Relaxed structures from a DFT study of B2H6 adsorbed on Ru(0001), with a full layer of H in fcc hollows

They can include metastable forms and reference structures, such as a clean host or a free molecule. Learned potentials proposed many of the starting structures, and made any amorphous part.

A slab (B2H22Ru64), relaxed in r2SCAN+rVV10 with the first 32 atoms held:
88
Lattice="10.788 0 0 -5.394 9.3427 0 0 0 28" pbc="T T F"
Ru 0 1.557 5
Ru 2.697 1.557 5
Ru 5.394 1.557 5
Ru 8.091 1.557 5
Ru -1.349 3.893 5
Ru 1.349 3.893 5
Ru 4.045 3.893 5
Ru 6.743 3.893 5
Ru -2.697 6.229 5
Ru 0 6.229 5
Ru 2.697 6.229 5
Ru 5.394 6.229 5
Ru -4.045 8.564 5
Ru -1.349 8.564 5
Ru 1.349 8.564 5
Ru 4.045 8.564 5
Ru 1.349 0.779 7.126
Ru 4.045 0.779 7.126
Ru 6.743 0.779 7.126
Ru 9.44 0.779 7.126
Ru 0 3.114 7.126
Ru 2.697 3.114 7.126
Ru 5.394 3.114 7.126
Ru 8.091 3.114 7.126
Ru -1.349 5.45 7.126
Ru 1.349 5.45 7.126
Ru 4.045 5.45 7.126
Ru 6.743 5.45 7.126
Ru -2.697 7.786 7.126
Ru 0 7.786 7.126
Ru 2.697 7.786 7.126
Ru 5.394 7.786 7.126
Ru 0.005 1.555 9.232
Ru 2.702 1.554 9.232
Ru 5.399 1.554 9.232
Ru 8.096 1.554 9.233
Ru -1.344 3.89 9.232
Ru 1.353 3.89 9.232
Ru 4.051 3.89 9.232
Ru 6.748 3.89 9.232
Ru -2.692 6.226 9.232
Ru 0.005 6.226 9.233
Ru 2.702 6.226 9.233
Ru 5.399 6.226 9.233
Ru -4.041 8.561 9.232
Ru -1.343 8.561 9.232
Ru 1.354 8.562 9.233
Ru 4.051 8.562 9.233
Ru 1.355 0.773 11.335
Ru 4.054 0.773 11.335
Ru 6.75 0.774 11.338
Ru 9.447 0.774 11.338
Ru 0.007 3.111 11.337
Ru 2.705 3.112 11.334
Ru 5.403 3.111 11.337
Ru 8.099 3.11 11.338
Ru -1.341 5.446 11.337
Ru 1.356 5.445 11.338
Ru 4.053 5.446 11.337
Ru 6.75 5.446 11.337
Ru -2.689 7.781 11.337
Ru 0.008 7.782 11.338
Ru 2.705 7.781 11.337
Ru 5.402 7.782 11.337
H -1.338 2.33 12.374
H 1.356 2.333 12.365
H 4.059 2.332 12.365
H 6.752 2.33 12.374
H -2.687 4.666 12.373
H 0.01 4.666 12.374
H 2.707 4.662 12.375
H 5.405 4.665 12.374
H -4.035 7.002 12.374
H -1.339 7.002 12.374
H 1.358 7.001 12.373
H 4.056 7.001 12.373
H -5.384 9.336 12.373
H -2.687 9.332 12.368
H 0.011 9.336 12.373
H 2.707 9.338 12.374
H 2.707 1.778 14.368
H 4.146 0.531 15.086
H 1.258 0.55 15.096
B 1.834 1.566 15.323
B 3.584 1.555 15.317
H 1.253 2.582 15.54
H 4.179 2.563 15.53
H 2.711 1.361 16.283

A slab (B2H22Ru64), relaxed in r2SCAN+rVV10 with the first 32 atoms held:
88
Lattice="10.788 0 0 -5.394 9.3427 0 0 0 28" pbc="T T F"
Ru 0 1.557 5
Ru 2.697 1.557 5
Ru 5.394 1.557 5
Ru 8.091 1.557 5
Ru -1.349 3.893 5
Ru 1.349 3.893 5
Ru 4.045 3.893 5
Ru 6.743 3.893 5
Ru -2.697 6.229 5
Ru 0 6.229 5
Ru 2.697 6.229 5
Ru 5.394 6.229 5
Ru -4.045 8.564 5
Ru -1.349 8.564 5
Ru 1.349 8.564 5
Ru 4.045 8.564 5
Ru 1.349 0.779 7.126
Ru 4.045 0.779 7.126
Ru 6.743 0.779 7.126
Ru 9.44 0.779 7.126
Ru 0 3.114 7.126
Ru 2.697 3.114 7.126
Ru 5.394 3.114 7.126
Ru 8.091 3.114 7.126
Ru -1.349 5.45 7.126
Ru 1.349 5.45 7.126
Ru 4.045 5.45 7.126
Ru 6.743 5.45 7.126
Ru -2.697 7.786 7.126
Ru 0 7.786 7.126
Ru 2.697 7.786 7.126
Ru 5.394 7.786 7.126
Ru 0.005 1.554 9.232
Ru 2.701 1.555 9.232
Ru 5.399 1.554 9.232
Ru 8.096 1.555 9.233
Ru -1.344 3.89 9.232
Ru 1.353 3.89 9.232
Ru 4.051 3.89 9.232
Ru 6.748 3.89 9.232
Ru -2.692 6.225 9.232
Ru 0.005 6.226 9.232
Ru 2.702 6.226 9.233
Ru 5.399 6.226 9.232
Ru -4.041 8.561 9.232
Ru -1.343 8.561 9.232
Ru 1.354 8.562 9.233
Ru 4.051 8.561 9.233
Ru 1.354 0.774 11.336
Ru 4.055 0.773 11.333
Ru 6.75 0.774 11.338
Ru 9.448 0.774 11.338
Ru 0.008 3.11 11.338
Ru 2.704 3.111 11.335
Ru 5.403 3.111 11.337
Ru 8.098 3.11 11.338
Ru -1.341 5.446 11.338
Ru 1.357 5.445 11.338
Ru 4.053 5.446 11.338
Ru 6.75 5.446 11.338
Ru -2.689 7.78 11.337
Ru 0.008 7.781 11.338
Ru 2.705 7.781 11.338
Ru 5.402 7.781 11.338
H -1.338 2.33 12.374
H 1.357 2.331 12.371
H 4.06 2.332 12.362
H 6.753 2.331 12.374
H -2.687 4.666 12.373
H 0.01 4.665 12.373
H 2.707 4.667 12.373
H 5.404 4.665 12.374
H -4.034 7.002 12.374
H -1.339 7.001 12.374
H 1.358 7.001 12.373
H 4.056 7.001 12.374
H -5.385 9.336 12.373
H -2.686 9.332 12.362
H 0.008 9.338 12.375
H 2.707 9.338 12.373
H 3.123 1.31 14.361
H 1.322 0.679 15.072
H 2.764 3.181 15.079
B 2.488 0.662 15.31
B 3.363 2.18 15.314
H 4.531 2.185 15.535
H -2.325 8.99 15.528
H 2.751 1.519 16.274

A slab (B2H22Ru64), relaxed in r2SCAN+rVV10 with the first 32 atoms held:
88
Lattice="10.788 0 0 -5.394 9.3427 0 0 0 28" pbc="T T F"
Ru 0 1.557 5
Ru 2.697 1.557 5
Ru 5.394 1.557 5
Ru 8.091 1.557 5
Ru -1.349 3.893 5
Ru 1.349 3.893 5
Ru 4.045 3.893 5
Ru 6.743 3.893 5
Ru -2.697 6.229 5
Ru 0 6.229 5
Ru 2.697 6.229 5
Ru 5.394 6.229 5
Ru -4.045 8.564 5
Ru -1.349 8.564 5
Ru 1.349 8.564 5
Ru 4.045 8.564 5
Ru 1.349 0.779 7.126
Ru 4.045 0.779 7.126
Ru 6.743 0.779 7.126
Ru 9.44 0.779 7.126
Ru 0 3.114 7.126
Ru 2.697 3.114 7.126
Ru 5.394 3.114 7.126
Ru 8.091 3.114 7.126
Ru -1.349 5.45 7.126
Ru 1.349 5.45 7.126
Ru 4.045 5.45 7.126
Ru 6.743 5.45 7.126
Ru -2.697 7.786 7.126
Ru 0 7.786 7.126
Ru 2.697 7.786 7.126
Ru 5.394 7.786 7.126
Ru 0.005 1.555 9.231
Ru 2.703 1.555 9.231
Ru 5.399 1.555 9.232
Ru 8.096 1.555 9.232
Ru -1.344 3.89 9.232
Ru 1.354 3.89 9.233
Ru 4.051 3.89 9.232
Ru 6.748 3.89 9.233
Ru -2.692 6.225 9.232
Ru 0.005 6.226 9.233
Ru 2.702 6.226 9.233
Ru 5.399 6.226 9.232
Ru -4.04 8.561 9.231
Ru -1.343 8.561 9.232
Ru 1.354 8.561 9.233
Ru 4.051 8.561 9.233
Ru 1.355 0.774 11.332
Ru 4.055 0.776 11.336
Ru 6.75 0.774 11.337
Ru 9.447 0.775 11.337
Ru 0.007 3.111 11.337
Ru 2.706 3.111 11.337
Ru 5.401 3.11 11.338
Ru 8.099 3.11 11.338
Ru -1.341 5.446 11.338
Ru 1.356 5.446 11.338
Ru 4.053 5.446 11.337
Ru 6.75 5.446 11.338
Ru -2.689 7.779 11.337
Ru 0.008 7.781 11.338
Ru 2.705 7.781 11.338
Ru 5.402 7.781 11.337
H -1.338 2.329 12.374
H 1.359 2.334 12.365
H 4.054 2.328 12.376
H 6.753 2.331 12.373
H -2.687 4.665 12.373
H 0.01 4.665 12.374
H 2.708 4.665 12.374
H 5.405 4.666 12.373
H -4.034 7.002 12.375
H -1.339 7.002 12.374
H 1.359 7.001 12.374
H 4.057 7.001 12.374
H -5.386 9.338 12.369
H -2.682 9.334 12.361
H 0.009 9.337 12.374
H 2.708 9.338 12.373
H 1.618 0.832 14.339
H -4.369 8.435 15.214
B 1.292 1.627 15.332
H 0.126 1.855 15.271
H -2.393 9.072 15.345
B -3.56 9.303 15.298
H 2.1 2.497 15.401
H 1.514 0.757 16.296

A slab (B2H22Ru64), relaxed in rev-vdW-DF2 with the first 32 atoms held:
88
Lattice="10.8452 0 0 -5.4226 9.3922 0 0 0 28.1484" pbc="T T F"
Ru 0 1.565 5.027
Ru 2.711 1.565 5.027
Ru 5.423 1.565 5.027
Ru 8.134 1.565 5.027
Ru -1.356 3.914 5.027
Ru 1.356 3.914 5.027
Ru 4.066 3.914 5.027
Ru 6.779 3.914 5.027
Ru -2.711 6.262 5.027
Ru 0 6.262 5.027
Ru 2.711 6.262 5.027
Ru 5.423 6.262 5.027
Ru -4.066 8.609 5.027
Ru -1.356 8.609 5.027
Ru 1.356 8.609 5.027
Ru 4.066 8.609 5.027
Ru 1.356 0.783 7.164
Ru 4.066 0.783 7.164
Ru 6.779 0.783 7.164
Ru 9.49 0.783 7.164
Ru 0 3.131 7.164
Ru 2.711 3.131 7.164
Ru 5.423 3.131 7.164
Ru 8.134 3.131 7.164
Ru -1.356 5.479 7.164
Ru 1.356 5.479 7.164
Ru 4.066 5.479 7.164
Ru 6.779 5.479 7.164
Ru -2.711 7.827 7.164
Ru 0 7.827 7.164
Ru 2.711 7.827 7.164
Ru 5.423 7.827 7.164
Ru 0.005 1.563 9.28
Ru 2.716 1.563 9.279
Ru 5.428 1.563 9.28
Ru 8.139 1.563 9.281
Ru -1.351 3.911 9.28
Ru 1.361 3.911 9.28
Ru 4.072 3.911 9.28
Ru 6.784 3.911 9.28
Ru -2.706 6.258 9.281
Ru 0.005 6.259 9.281
Ru 2.716 6.259 9.281
Ru 5.428 6.259 9.281
Ru -4.062 8.607 9.28
Ru -1.35 8.606 9.28
Ru 1.361 8.607 9.281
Ru 4.072 8.607 9.281
Ru 1.361 0.779 11.393
Ru 4.076 0.778 11.392
Ru 6.785 0.779 11.396
Ru 9.497 0.779 11.396
Ru 0.007 3.127 11.396
Ru 2.718 3.128 11.393
Ru 5.431 3.128 11.395
Ru 8.141 3.127 11.396
Ru -1.349 5.475 11.396
Ru 1.363 5.475 11.396
Ru 4.074 5.475 11.396
Ru 6.785 5.475 11.396
Ru -2.704 7.822 11.395
Ru 0.007 7.823 11.396
Ru 2.718 7.823 11.396
Ru 5.43 7.823 11.396
H -1.346 2.343 12.441
H 1.363 2.344 12.437
H 4.079 2.344 12.432
H 6.787 2.343 12.442
H -2.702 4.691 12.441
H 0.009 4.69 12.441
H 2.721 4.69 12.442
H 5.432 4.69 12.442
H -4.057 7.04 12.442
H -1.347 7.039 12.442
H 1.364 7.039 12.441
H 4.077 7.039 12.441
H -5.412 9.387 12.442
H -2.702 9.385 12.432
H 0.007 9.389 12.442
H 2.721 9.388 12.441
H 3.012 1.387 14.471
H 1.226 0.774 15.263
H 2.755 3.252 15.273
B 2.409 0.721 15.437
B 3.332 2.217 15.443
H 4.517 2.177 15.605
H -2.447 9.072 15.594
H 2.743 1.544 16.417

A slab (B2H22Ru64), relaxed in vdW-DF2 with the first 32 atoms held:
88
Lattice="11.1785 0 0 -5.5893 9.6809 0 0 0 29.0136" pbc="T T F"
Ru 0 1.613 5.181
Ru 2.795 1.613 5.181
Ru 5.589 1.613 5.181
Ru 8.384 1.613 5.181
Ru -1.398 4.034 5.181
Ru 1.398 4.034 5.181
Ru 4.191 4.034 5.181
Ru 6.987 4.034 5.181
Ru -2.795 6.455 5.181
Ru 0 6.455 5.181
Ru 2.795 6.455 5.181
Ru 5.589 6.455 5.181
Ru -4.191 8.874 5.181
Ru -1.398 8.874 5.181
Ru 1.398 8.874 5.181
Ru 4.191 8.874 5.181
Ru 1.398 0.807 7.384
Ru 4.191 0.807 7.384
Ru 6.987 0.807 7.384
Ru 9.782 0.807 7.384
Ru 0 3.227 7.384
Ru 2.795 3.227 7.384
Ru 5.589 3.227 7.384
Ru 8.384 3.227 7.384
Ru -1.398 5.647 7.384
Ru 1.398 5.647 7.384
Ru 4.191 5.647 7.384
Ru 6.987 5.647 7.384
Ru -2.795 8.068 7.384
Ru 0 8.068 7.384
Ru 2.795 8.068 7.384
Ru 5.589 8.068 7.384
Ru 0.006 1.611 9.566
Ru 2.8 1.611 9.565
Ru 5.596 1.611 9.565
Ru 8.39 1.611 9.567
Ru -1.392 4.031 9.566
Ru 1.403 4.031 9.566
Ru 4.198 4.031 9.566
Ru 6.993 4.031 9.566
Ru -2.789 6.451 9.566
Ru 0.005 6.451 9.566
Ru 2.8 6.451 9.567
Ru 5.595 6.451 9.566
Ru -4.186 8.871 9.566
Ru -1.391 8.87 9.565
Ru 1.403 8.871 9.566
Ru 4.198 8.871 9.567
Ru 1.402 0.803 11.744
Ru 4.201 0.802 11.741
Ru 6.993 0.803 11.748
Ru 9.789 0.803 11.748
Ru 0.007 3.223 11.748
Ru 2.8 3.225 11.743
Ru 5.597 3.224 11.746
Ru 8.39 3.223 11.747
Ru -1.391 5.644 11.747
Ru 1.405 5.643 11.747
Ru 4.198 5.643 11.747
Ru 6.993 5.644 11.747
Ru -2.788 8.063 11.746
Ru 0.006 8.064 11.747
Ru 2.801 8.064 11.747
Ru 5.596 8.064 11.747
H -1.39 2.417 12.769
H 1.404 2.417 12.768
H 4.2 2.416 12.759
H 6.992 2.417 12.77
H -2.788 4.837 12.769
H 0.006 4.836 12.769
H 2.801 4.837 12.77
H 5.595 4.836 12.77
H -4.185 7.258 12.77
H -1.391 7.257 12.77
H 1.403 7.257 12.768
H 4.199 7.257 12.769
H -5.583 9.677 12.77
H -2.787 9.677 12.761
H 0.004 9.679 12.771
H 2.801 9.678 12.769
H 3.357 1.31 14.952
H 1.527 0.773 15.661
H 3.136 3.198 15.676
B 2.684 0.687 15.892
B 3.664 2.163 15.902
H 4.824 2.09 16.121
H -2.388 9.325 16.106
H 3.004 1.532 16.851
